Relaxed surfaces of Nb2VCo3 (P63/mmc)

Miller indices refer to the conventional cell with roughly a = 4.9 Å, c = 7.6 Å. A slab's termination, or an adsorbate's site, needn't be the most stable one. Unless it was free, the lattice is the bulk crystal's, which may come from another functional.

A (0001) slab (12 Co, 8 Nb and 4 V atoms, net moment 3.6 μB), relaxed in r2SCAN with the first 8 atoms held:
24
Lattice="4.8205 0 0 -2.4103 4.3074 0 0 0 28.6512" pbc="T T F"
V 0 0 11.7
Nb 2.41 1.434 12.185
Co 0 1.481 13.612
Co -1.166 3.573 13.612
Co 1.166 3.573 13.612
Nb 2.41 1.434 15.039
V 0 0 15.524
Nb 0 2.874 16.009
Nb 2.41 1.504 7.534
V 0 0.083 7.738
Nb 0 2.934 8.389
Co 1.231 0.735 9.777
Co 3.589 0.735 9.777
Co 2.41 2.847 9.764
Nb 0 2.867 11.207
Co 1.258 0.73 17.42
Co 3.563 0.73 17.42
Co 2.41 2.809 17.44
Nb 0 2.86 18.883
V 0 0.003 19.273
Nb 2.41 1.432 19.956
Co 0 1.494 21.072
Co -1.19 3.607 21.099
Co 1.19 3.607 21.099

A (10-10) slab (18 Co, 12 Nb and 6 V atoms, net moment 7.7 μB), relaxed in r2SCAN:
36
Lattice="4.9359 0 0 0 7.6493 0 0 0 26.0825" pbc="T T F"
Co 2.661 5.737 7.296
Nb 0.127 4.344 7.55
Nb 0.127 7.13 7.55
Co 1.268 1.912 8.168
Co 3.856 1.912 8.187
V 2.587 3.843 8.764
V 2.587 7.631 8.764
Co 3.902 5.737 9.538
Co 1.386 5.737 9.566
Nb 0.157 0.484 10.247
Nb 0.157 3.341 10.247
Co 2.627 1.912 10.255
Nb 2.66 4.31 11.633
Co 0.203 5.737 11.605
Nb 2.66 7.164 11.633
Co 1.476 1.912 12.312
Co 3.87 1.912 12.317
V 0.228 0 13.041
V 0.228 3.825 13.041
Co 1.522 5.737 13.766
Co 3.916 5.737 13.771
Nb 2.732 0.485 14.449
Nb 2.732 3.339 14.449
Co 0.253 1.912 14.477
Nb 0.299 4.308 15.836
Co 2.765 5.737 15.828
Nb 0.299 7.166 15.836
Co 1.489 1.912 16.545
Co 4.006 1.912 16.516
V 2.805 0.018 17.319
V 2.805 3.806 17.319
Co 1.536 5.737 17.895
Co 4.124 5.737 17.914
Nb 0.329 0.519 18.533
Nb 0.329 3.305 18.533
Co 2.731 1.912 18.787

A (10-11) slab (18 Co, 12 Nb and 6 V atoms, net moment 7 μB), relaxed in r2SCAN with the first 12 atoms held:
36
Lattice="4.9359 0 0 2.3539 8.7297 0 0 0 25.222" pbc="T T F"
Nb 0.154 0.223 11.076
Co 1.333 2.649 11.639
Co 3.874 2.651 11.635
V 2.582 4.675 11.923
Co 3.83 6.701 12.207
Co 6.226 6.699 12.211
Nb 2.656 0.398 12.77
Co 5.131 1.669 13.422
Nb 5.09 4.424 13.387
V 2.582 8.027 13.766
Nb 2.656 2.899 14.146
Co 2.615 5.655 14.11
Nb 2.517 2.271 7.639
Co 3.751 4.614 8.038
Co 6.158 4.585 8.046
V 4.974 6.807 8.236
Co 1.269 0.14 8.54
Co 3.86 0.122 8.54
Nb 5.03 2.43 9.092
Nb 2.514 6.459 9.561
Co 2.577 3.708 9.778
V 2.597 1.316 10.114
Nb 5.023 4.95 10.441
Co 4.936 7.659 10.379
Nb 5.081 6.92 14.797
Co 3.883 0.612 15.312
Co 1.49 0.638 15.351
V 5.137 2.654 15.576
Co 1.462 4.69 15.992
Co 3.85 4.687 16.002
Nb 2.626 7.104 16.41
Nb 2.684 2.516 17.003
Co 5.134 8.462 17.177
V 5.123 6.094 17.478
Nb 0.277 0.775 17.654
Co 5.156 3.364 17.721

A (11-22) slab (36 Co, 24 Nb and 12 V atoms, net moment 17.5 μB), relaxed in r2SCAN:
72
Lattice="8.6148 0 0 0 9.0415 0 0 0 27.0148" pbc="T T F"
Co 2.835 0.411 7.653
Nb 7.156 1.377 8.257
Nb 5.819 6.029 8.329
V 4.31 2.016 8.404
Co 7.89 4.151 8.435
Co 3.376 4.407 8.405
V 0.166 6.403 8.408
Co 5.029 8.749 8.434
Co 0.695 8.909 8.421
Nb 1.347 2.379 8.708
Nb 2.996 6.946 8.725
Co 5.749 3.577 9.299
Co 7.157 8.061 9.325
Nb 2.842 0.264 10.203
Nb 1.479 4.787 10.199
Co 3.598 2.881 10.434
Co 7.845 2.96 10.41
V 4.324 5.158 10.444
Co 5.069 7.468 10.413
V 8.592 0.664 10.477
Co 0.724 7.423 10.452
Nb 5.726 1.053 10.68
Nb 7.221 5.599 10.693
Co 1.473 2.297 11.416
Co 2.841 6.819 11.43
Nb 5.741 3.473 12.223
Nb 7.173 8.001 12.221
Co 7.882 1.624 12.534
Co 3.565 1.663 12.451
V 0.005 3.908 12.492
Co 5.048 6.141 12.518
Co 0.747 6.192 12.459
V 4.304 8.423 12.497
Nb 2.882 4.304 12.744
Nb 1.422 8.838 12.756
Co 5.788 1.003 13.503
Co 7.135 5.515 13.512
Nb 1.425 2.214 14.271
Nb 2.885 6.721 14.259
Co 7.875 0.376 14.496
V 4.303 2.609 14.522
Co 5.041 4.894 14.481
V 0.003 7.136 14.518
Co 3.56 0.325 14.556
Co 0.743 4.854 14.563
Nb 7.181 3.045 14.791
Nb 5.749 7.558 14.793
Co 2.835 4.221 15.599
Co 1.467 8.74 15.584
Nb 5.701 0.918 16.322
Nb 7.196 5.465 16.335
V 4.33 5.853 16.537
V 8.598 1.36 16.571
Co 0.709 3.637 16.581
Co 5.078 3.557 16.604
Co 3.583 8.136 16.563
Co 7.853 8.091 16.601
Nb 2.828 1.73 16.815
Nb 1.466 6.253 16.811
Co 7.173 2.941 17.716
Co 5.765 7.498 17.69
Nb 2.96 4.138 18.306
Nb 1.311 8.613 18.29
V 4.141 0.115 18.607
Co 0.931 2.111 18.609
Co 5.032 2.366 18.58
V 8.612 4.501 18.611
Co 3.612 6.65 18.593
Co 7.893 6.81 18.58
Nb 7.103 0.489 18.685
Nb 5.766 5.141 18.757
Co 1.472 6.106 19.362

A (10-12) slab (24 Co, 16 Nb and 8 V atoms, net moment 8.2 μB), relaxed in r2SCAN:
48
Lattice="4.9359 0 0 -0.228 11.3709 0 0 0 25.8755" pbc="T T F"
Nb 0.072 2.805 7.689
Co 1.431 0.294 7.883
Co 3.922 0.394 7.895
Nb 2.47 9.142 8.295
Co 0.078 5.503 8.405
V 0.013 7.784 8.601
V 2.564 2.081 8.707
Co 0.004 10.085 9.097
Nb 2.531 6.278 9.227
Co 1.332 3.892 9.606
Co 3.845 3.884 9.617
Nb 0.176 1.317 10.009
Nb 2.463 10.987 10.235
Co 1.342 8.448 10.538
Co 3.753 8.442 10.581
Nb 0.081 6.006 10.92
Co 2.604 2.278 11.09
V 2.58 4.631 11.533
V 0.018 10.275 11.531
Co 2.57 6.972 11.968
Nb 0.15 3.241 12.119
Co 1.475 0.744 12.461
Co 3.878 0.755 12.456
Nb 2.503 9.574 12.819
Nb 0.079 7.896 13.056
Co 3.868 5.344 13.42
Co 1.335 5.355 13.415
Nb 2.66 2.858 13.757
Co 0.012 10.498 13.907
V 0.23 1.468 14.342
V 2.564 7.195 14.344
Co 0.206 3.821 14.786
Nb 2.729 0.093 14.955
Co 1.24 9.023 15.337
Co 3.765 9.028 15.295
Nb 0.119 6.483 15.64
Nb 2.634 4.782 15.866
Co 1.478 2.208 16.269
Co 3.9 2.215 16.258
Nb 0.051 11.193 16.648
Co 2.578 7.385 16.778
V 0.246 4.018 17.168
V 2.569 9.686 17.275
Co 2.732 0.597 17.47
Nb 0.112 8.328 17.58
Co 3.823 5.705 17.98
Co 1.379 5.805 17.993
Nb 2.738 3.294 18.186

A (11-20) slab (30 Co, 20 Nb and 10 V atoms, net moment 10.5 μB), relaxed in r2SCAN:
60
Lattice="7.6493 0 0 0 8.6148 0 0 0 26.7529" pbc="T T F"
Co 5.737 0.4 7.54
Co 1.912 8.215 7.54
Nb 0.435 1.443 8.644
Nb 3.39 1.443 8.644
Co 5.737 2.768 8.646
V 0 4.307 8.57
V 3.825 4.307 8.57
Co 1.912 5.847 8.646
Nb 4.259 7.172 8.644
Nb 7.215 7.172 8.644
Co 1.912 3.606 9.663
Co 5.737 5.009 9.663
Co 5.737 0.692 9.765
Co 1.912 7.923 9.765
Co 1.912 1.512 10.936
Co 5.737 7.103 10.936
V 0 0 11.004
V 3.825 0 11.004
Nb 4.309 2.892 10.968
Nb 7.165 2.892 10.968
Nb 0.484 5.722 10.968
Nb 3.341 5.722 10.968
Co 1.912 3.599 12.104
Co 5.737 5.016 12.104
Co 5.737 0.728 12.225
Co 1.912 7.886 12.225
Nb 0.498 1.455 13.376
Nb 3.327 1.455 13.376
Co 5.737 2.824 13.376
V 0 4.307 13.376
V 3.825 4.307 13.376
Co 1.912 5.791 13.376
Nb 4.323 7.16 13.376
Nb 7.151 7.16 13.376
Co 5.737 0.728 14.528
Co 1.912 7.886 14.528
Co 1.912 3.599 14.649
Co 5.737 5.016 14.649
V 0 0 15.749
V 3.825 0 15.749
Co 1.912 1.512 15.817
Nb 4.309 2.892 15.785
Nb 7.165 2.892 15.785
Nb 0.484 5.722 15.785
Nb 3.341 5.722 15.785
Co 5.737 7.103 15.817
Co 5.737 0.692 16.988
Co 1.912 7.923 16.988
Co 1.912 3.606 17.09
Co 5.737 5.009 17.09
Nb 0.435 1.443 18.109
Nb 3.39 1.443 18.109
Co 5.737 2.768 18.107
Co 1.912 5.847 18.107
Nb 4.259 7.172 18.109
Nb 7.215 7.172 18.109
V 0 4.307 18.183
V 3.825 4.307 18.183
Co 5.737 0.4 19.213
Co 1.912 8.215 19.213

A (10-13) slab (30 Co, 20 Nb and 10 V atoms, net moment 9.2 μB), relaxed in r2SCAN with the first 20 atoms held:
60
Lattice="4.9359 0 0 2.126 14.7574 0 0 0 25.4788" pbc="T T F"
Nb 2.28 10.211 10.713
Co 3.416 12.769 10.831
Co 5.956 12.773 10.829
Nb 2.508 0.531 10.973
Co 4.903 4.209 11.547
V 2.354 7.562 11.751
Co 4.741 10.916 11.955
Nb 2.2 14.594 12.529
Co 1.292 2.355 12.671
Co 3.687 2.352 12.673
Nb 2.428 4.914 12.789
V 4.708 13.142 12.841
Nb 4.862 6.614 12.893
Co 3.603 9.176 13.009
Co 5.998 9.172 13.012
Nb 2.28 11.691 13.154
Co 2.549 0.611 13.728
V 4.936 3.965 13.931
Co 2.387 7.318 14.135
Nb 4.782 10.996 14.709
V 4.933 0.036 7.4
Co 2.421 3.416 7.792
V 2.366 5.628 8.411
Nb 4.822 7.013 8.36
Co 3.519 9.573 8.44
Co 6.009 9.615 8.447
Nb 2.211 12.12 8.495
Co 1.266 1.583 8.623
Co 3.658 1.595 8.609
Nb 4.621 13.874 8.603
Nb 4.875 4.07 8.753
Co 2.341 7.794 9.328
V 4.707 11.204 9.52
Co 2.142 14.521 9.753
Nb 2.432 3.463 10.326
Co 1.15 5.921 10.488
Co 3.676 5.943 10.457
Nb 4.795 8.501 10.606
V 4.935 2.013 10.678
Co 3.45 13.501 14.845
Co 5.997 13.483 14.865
Nb 4.994 1.319 14.988
V 2.341 9.513 15.004
Nb 2.488 3.029 15.086
Co 1.213 5.598 15.188
Co 3.627 5.582 15.216
Nb 4.863 8.076 15.374
Co 2.345 11.79 16.101
V 2.58 0.303 16.166
Co 4.958 3.729 16.364
Nb 2.442 7.382 16.943
Co 3.638 9.828 16.913
Co 6.12 9.933 16.978
Nb 4.768 12.319 16.973
Nb 2.271 14.174 17.129
Co 1.253 1.884 17.234
Co 3.748 1.959 17.246
V 4.959 5.877 17.264
Nb 2.509 4.506 17.352
Co 4.951 8.062 17.878

A (20-21) slab (36 Co, 24 Nb and 12 V atoms, net moment 14.4 μB), relaxed in r2SCAN with the first 26 atoms held:
72
Lattice="4.9359 0 0 2.3539 15.8663 0 0 0 26.4808" pbc="T T F"
Nb 5.01 6.165 10.979
V 2.582 2.572 11.446
Nb 2.508 14.847 11.914
Nb 5.01 10.788 12.25
Co 2.615 0.346 12.332
Co 1.29 8.296 12.27
Co 3.83 8.297 12.266
V 2.582 6.26 12.46
Co 2.549 12.175 12.588
Nb 5.09 1.733 12.671
Co 1.333 4.223 12.654
Co 3.874 4.225 12.65
Nb 5.01 13.54 13.007
V 2.582 9.948 13.474
Nb 5.09 6.356 13.942
Nb 2.656 2.297 14.278
Co 3.83 15.672 14.294
Co 6.226 15.671 14.298
Co 2.615 7.721 14.36
V 2.582 13.636 14.488
Co 5.131 3.684 14.617
Nb 5.09 9.108 14.699
Co 3.874 11.6 14.678
Co 6.269 11.599 14.682
Nb 2.656 5.049 15.035
V 0.228 1.457 15.502
V 5.015 3.568 7.445
Nb 2.521 0.198 7.994
Co 4.973 1.383 8.229
Co 6.126 9.485 8.322
Nb 2.485 11.99 8.281
V 4.995 7.319 8.435
Co 3.53 9.517 8.352
Co 4.93 13.412 8.431
Nb 2.552 2.832 8.642
Co 1.301 5.273 8.588
Co 3.669 5.294 8.555
Nb 2.448 14.651 8.979
V 4.936 11.153 9.389
Nb 2.539 7.416 9.781
Co 1.324 0.905 10.214
Nb 5.034 3.39 10.217
Co 3.853 0.919 10.25
Co 4.971 8.837 10.29
V 4.952 14.723 10.427
Co 2.595 4.785 10.577
Nb 2.496 10.184 10.639
Co 3.708 12.712 10.627
Co 6.252 12.716 10.587
Nb 5.09 13.721 15.991
Co 1.452 7.191 16.32
Nb 2.658 9.719 16.305
Co 2.601 15.102 16.348
Co 3.843 7.189 16.371
V 5.134 5.174 16.483
Nb 2.725 0.644 16.727
Co 1.474 3.095 16.737
Co 3.887 3.115 16.722
Co 5.149 11.082 16.669
Nb 2.664 12.502 17.183
V 5.144 8.75 17.571
Nb 2.681 5.211 17.934
Co 3.922 14.598 18.229
Co 6.314 14.729 18.233
Nb 0.287 1.214 18.285
Co 5.173 6.474 18.494
V 5.19 12.483 18.546
Co 1.657 10.353 18.595
Co 3.976 10.379 18.622
Co 2.754 2.43 18.712
Nb 2.667 7.874 18.661
Nb 5.171 3.911 18.915

A (20-23) slab (42 Co, 28 Nb and 14 V atoms, net moment 15.2 μB), relaxed in r2SCAN with the first 36 atoms held:
84
Lattice="4.9359 0 0 2.126 19.8321 0 0 0 26.5655" pbc="T T F"
Co 2.615 3.78 11.112
Co 3.644 13.737 11.063
Co 6.184 13.739 11.06
V 2.582 6.174 11.215
Co 2.549 8.568 11.318
Co 3.646 18.444 11.367
Co 6.041 18.441 11.37
Nb 2.508 11.282 11.795
V 0.228 0.547 12.026
Nb 5.09 4.907 11.989
Nb 2.428 16.019 12.064
Nb 5.01 9.643 12.258
Co 1.477 2.485 12.682
Co 3.872 2.482 12.685
Co 4.969 12.357 12.735
V 4.936 14.752 12.838
Co 4.903 17.146 12.94
Co 1.333 7.186 12.993
Co 3.874 7.189 12.99
Nb 2.736 0.028 13.417
V 2.582 9.124 13.649
Nb 2.508 13.484 13.611
Nb 2.656 4.764 13.686
Nb 2.428 18.221 13.88
Co 1.29 11.06 14.308
Co 3.83 11.062 14.305
Co 0.261 1.103 14.357
V 5.164 3.497 14.46
Co 5.131 5.891 14.563
Co 3.687 15.764 14.615
Co 6.228 15.767 14.612
Nb 5.09 8.605 15.04
Nb 2.736 2.23 15.234
Nb 5.01 13.342 15.309
V 4.936 17.702 15.271
Nb 2.656 6.966 15.503
Nb 4.998 3.903 7.699
V 4.986 9.008 7.992
Co 5.024 6.717 8.053
Co 3.903 1.477 8.231
Co 4.951 11.635 8.189
Co 1.409 1.362 8.258
Nb 4.859 14.031 8.737
V 2.56 3.282 8.791
Nb 2.543 7.458 8.767
Nb 2.475 12.177 9.037
Nb 4.773 18.749 8.985
Co 1.326 5.208 9.43
Co 3.846 5.204 9.433
Co 2.355 14.936 9.412
V 2.331 17.298 9.507
Co 1.343 9.888 9.637
Co 3.7 9.877 9.646
Co 2.315 19.754 9.647
Nb 5.101 2.697 10.163
V 4.957 11.782 10.433
Nb 4.855 16.177 10.386
Nb 5.019 7.493 10.45
Nb 2.671 1.049 10.639
Co 6.138 19.67 15.905
Co 2.607 9.657 15.96
Co 3.611 19.656 15.956
V 2.571 12.059 16.056
Co 2.578 14.454 16.214
Co 1.481 4.52 16.285
Co 3.907 4.513 16.279
Nb 2.486 17.138 16.664
Nb 0.289 2.168 16.947
V 5.153 6.441 16.931
Nb 5.081 10.733 16.865
Nb 4.993 15.464 17.23
Co 1.406 8.374 17.535
Co 3.909 8.391 17.591
Co 4.934 18.338 17.604
Co 2.727 3.139 17.696
V 2.831 0.846 17.777
Co 3.884 12.91 17.805
Co 6.215 12.928 17.791
Nb 2.716 6.118 18.056
Nb 2.64 10.587 18.303
Nb 2.503 19.4 18.26
V 2.527 14.839 18.484
Co 6.23 16.95 18.941
Co 3.75 16.939 18.961

A (11-23) slab (36 Co, 24 Nb and 12 V atoms, net moment 13.1 μB), relaxed in r2SCAN with the first 28 atoms held:
72
Lattice="8.6148 0 0 4.3074 10.5259 0 0 0 24.9561" pbc="T T F"
Co 3.573 4.97 10.484
Co 7.134 10.26 10.455
Nb 10.048 6.862 10.56
V 4.307 7.214 10.893
Nb 7.181 7.567 11.226
Co 10.096 4.169 11.331
Co 5.042 9.459 11.303
Nb 7.181 0.771 11.436
Co 9.349 9.405 11.359
V 4.307 1.124 11.769
Nb 1.434 1.476 12.102
Co 7.88 3.314 12.235
Co 3.573 3.368 12.178
Co 11.441 8.604 12.207
Nb 5.741 5.206 12.311
V 8.615 5.559 12.645
Nb 2.874 5.911 12.978
Co 5.788 2.513 13.083
Co 5.042 7.749 13.111
Co 9.349 7.803 13.054
Nb 7.181 9.641 13.187
V 4.307 9.994 13.52
Co 7.88 1.712 13.93
Nb 10.048 10.346 13.854
Co 3.573 1.659 13.987
Co 7.134 6.948 13.958
Nb 10.048 3.551 14.063
V 4.307 3.903 14.396
V 8.444 0.071 7.372
Co 9.438 2.331 7.847
Nb 2.763 0.406 8.043
Co 10.078 7.429 8.019
Co 4.93 2.318 8.065
Nb 7.141 4.04 8.105
V 4.206 4.541 8.249
Co 7.129 1.427 8.68
Nb 9.957 4.804 8.671
Co 7.898 6.612 8.733
Co 3.586 6.857 8.741
Nb 5.783 8.386 8.828
V 8.629 8.834 9.121
Nb 11.523 9.258 9.44
Co 5.086 0.521 9.517
Co 5.771 5.819 9.495
Co 0.707 0.505 9.558
Nb 2.87 2.463 9.705
V 8.607 2.766 10.032
Nb 5.712 3.162 10.376
Co 7.856 5.027 10.449
Nb 7.149 4.236 14.731
Co 5.018 6.134 14.823
Co 9.368 6.086 14.837
Co 1.492 0.844 14.858
Nb 11.521 7.985 14.941
V 8.61 8.35 15.26
Nb 5.754 8.65 15.592
Co 3.632 0.126 15.823
Co 7.85 0.056 15.777
Co 2.839 5.298 15.792
Nb 5.685 1.778 15.856
V 8.604 2.266 16.154
Nb 2.799 2.787 16.431
Co 5.04 4.239 16.531
Co 9.325 4.505 16.569
Nb 7.261 6.289 16.615
Co 10.113 9.533 16.572
V 4.396 6.566 17.028
Nb 1.59 0.212 17.228
Nb 10.086 7 17.172
Co 7.169 3.668 17.256
Co 3.744 8.787 17.269
Co 7.777 8.779 17.378

A (11-21) slab (30 Co, 20 Nb and 10 V atoms, net moment 9.4 μB), relaxed in r2SCAN with the first 21 atoms held:
60
Lattice="8.6148 0 0 4.3074 8.02 0 0 0 26.349" pbc="T T F"
Nb 7.181 1.012 11.305
V 4.307 1.475 11.45
Nb 1.434 1.937 11.596
Co 5.788 3.299 12.025
Co 5.042 7.32 11.988
Co 9.349 7.297 12.062
Nb 10.048 4.66 12.454
V 4.307 5.123 12.6
Nb 7.181 5.585 12.746
Co 7.88 2.948 13.137
Co 3.573 2.925 13.212
Co 11.441 6.946 13.175
Nb 2.874 0.288 13.603
V 8.615 0.75 13.749
Nb 5.741 1.213 13.895
Co 1.481 2.574 14.324
Co 9.349 6.596 14.287
Co 5.042 6.572 14.361
Nb 5.741 3.936 14.753
V 8.615 4.398 14.899
Nb 2.874 4.861 15.044
Co 1.241 0.789 7.453
Co 5.693 4.92 7.716
V 4.298 6.782 7.967
Nb 10.154 5.821 8.075
Nb 7.151 7.094 8.316
Co 3.6 4.463 8.627
Co 7.881 4.544 8.59
Co 7.079 0.311 8.702
Nb 2.856 1.956 9.012
V 8.611 2.178 9.065
Nb 5.77 2.607 9.275
Co 4.918 0.068 9.513
Co 10.077 3.993 9.707
Co 0.698 0.018 9.777
Nb 5.732 5.339 10.176
V 8.617 5.887 10.336
Nb 11.503 6.29 10.463
Co 7.889 3.617 10.874
Co 3.576 3.673 10.876
Co 7.118 7.703 10.856
Co 7.874 2.196 15.507
Co 3.598 2.269 15.483
Co 7.135 6.204 15.486
Nb 11.525 7.601 15.902
V 4.329 0.031 16.008
Nb 1.461 0.537 16.165
Co 5.007 5.873 16.569
Co 5.764 1.878 16.727
Co 9.298 5.834 16.792
Nb 10.034 3.307 17.038
V 4.296 3.698 17.276
Nb 7.094 4.044 17.32
Co 7.983 1.491 17.716
Co 11.468 5.598 17.692
Co 3.431 1.319 17.771
Nb 7.256 6.765 17.992
V 4.474 7.386 18.27
Nb 10.157 7.951 18.252
Co 5.456 5.219 18.894

A (21-30) slab (42 Co, 28 Nb and 14 V atoms, net moment 23 μB), relaxed in r2SCAN:
84
Lattice="7.6493 0 0 0 13.145 0 0 0 25.3115" pbc="T T F"
Co 5.737 5.348 7.57
Nb 4.273 12.198 7.606
Nb 7.201 12.198 7.606
Co 1.912 4.475 7.726
Co 1.912 10.764 7.791
V 3.866 9.362 7.867
V 7.608 9.362 7.867
Co 5.737 1.317 8.036
Co 5.737 7.958 8.251
Co 1.912 13.093 8.449
Nb 0.423 6.544 8.509
Nb 3.402 6.544 8.509
Co 5.737 10.321 8.892
Nb 4.316 3.655 8.975
Nb 7.158 3.655 8.975
Co 1.912 8.804 9.128
Co 1.912 2.363 9.213
V 3.846 0.913 9.48
V 7.628 0.913 9.48
Co 5.737 6.034 9.714
Co 5.737 12.57 9.787
Co 1.912 4.61 9.966
Nb 0.472 11.201 10.07
Nb 3.352 11.201 10.07
Nb 4.301 8.407 10.541
Nb 7.172 8.407 10.541
Co 5.737 1.794 10.604
Co 1.912 0.388 10.846
Co 1.912 7.01 10.75
V 0.006 5.546 11.067
V 3.819 5.546 11.067
Co 5.737 4.082 11.317
Co 5.737 10.72 11.288
Co 1.912 9.288 11.532
Nb 0.49 2.721 11.611
Nb 3.335 2.721 11.611
Co 5.737 6.508 12.148
Nb 4.315 13.054 12.16
Nb 7.159 13.054 12.16
Co 1.912 5.06 12.422
Co 1.912 11.692 12.394
V 0 10.236 12.656
V 3.825 10.236 12.656
Co 5.737 2.268 12.89
Co 5.737 8.781 12.917
Co 1.912 0.82 13.163
Nb 0.491 7.419 13.152
Nb 3.334 7.419 13.152
Nb 4.314 4.607 13.701
Nb 7.16 4.607 13.701
Co 5.737 11.185 13.779
Co 1.912 3.246 13.995
Co 1.912 9.753 14.024
V 3.83 1.782 14.244
V 7.644 1.782 14.244
Co 5.737 6.94 14.465
Co 5.737 0.318 14.561
Co 1.912 5.534 14.707
Nb 0.477 12.066 14.771
Nb 3.348 12.066 14.771
Nb 4.297 9.272 15.242
Nb 7.177 9.272 15.242
Co 5.737 2.718 15.346
Co 1.912 7.903 15.524
Co 1.912 1.294 15.597
V 0.021 6.415 15.831
V 3.804 6.415 15.831
Co 5.737 4.965 16.098
Co 5.737 11.669 16.184
Nb 0.491 3.673 16.337
Nb 3.334 3.673 16.337
Co 1.912 10.152 16.42
Nb 4.247 0.784 16.803
Nb 7.226 0.784 16.803
Co 5.737 7.38 16.862
Co 1.912 12.515 17.06
Co 1.912 6.011 17.276
V 0.042 11.111 17.444
V 3.783 11.111 17.444
Co 5.737 9.709 17.52
Co 5.737 2.853 17.586
Co 1.912 1.98 17.742
Nb 0.449 8.275 17.706
Nb 3.376 8.275 17.706
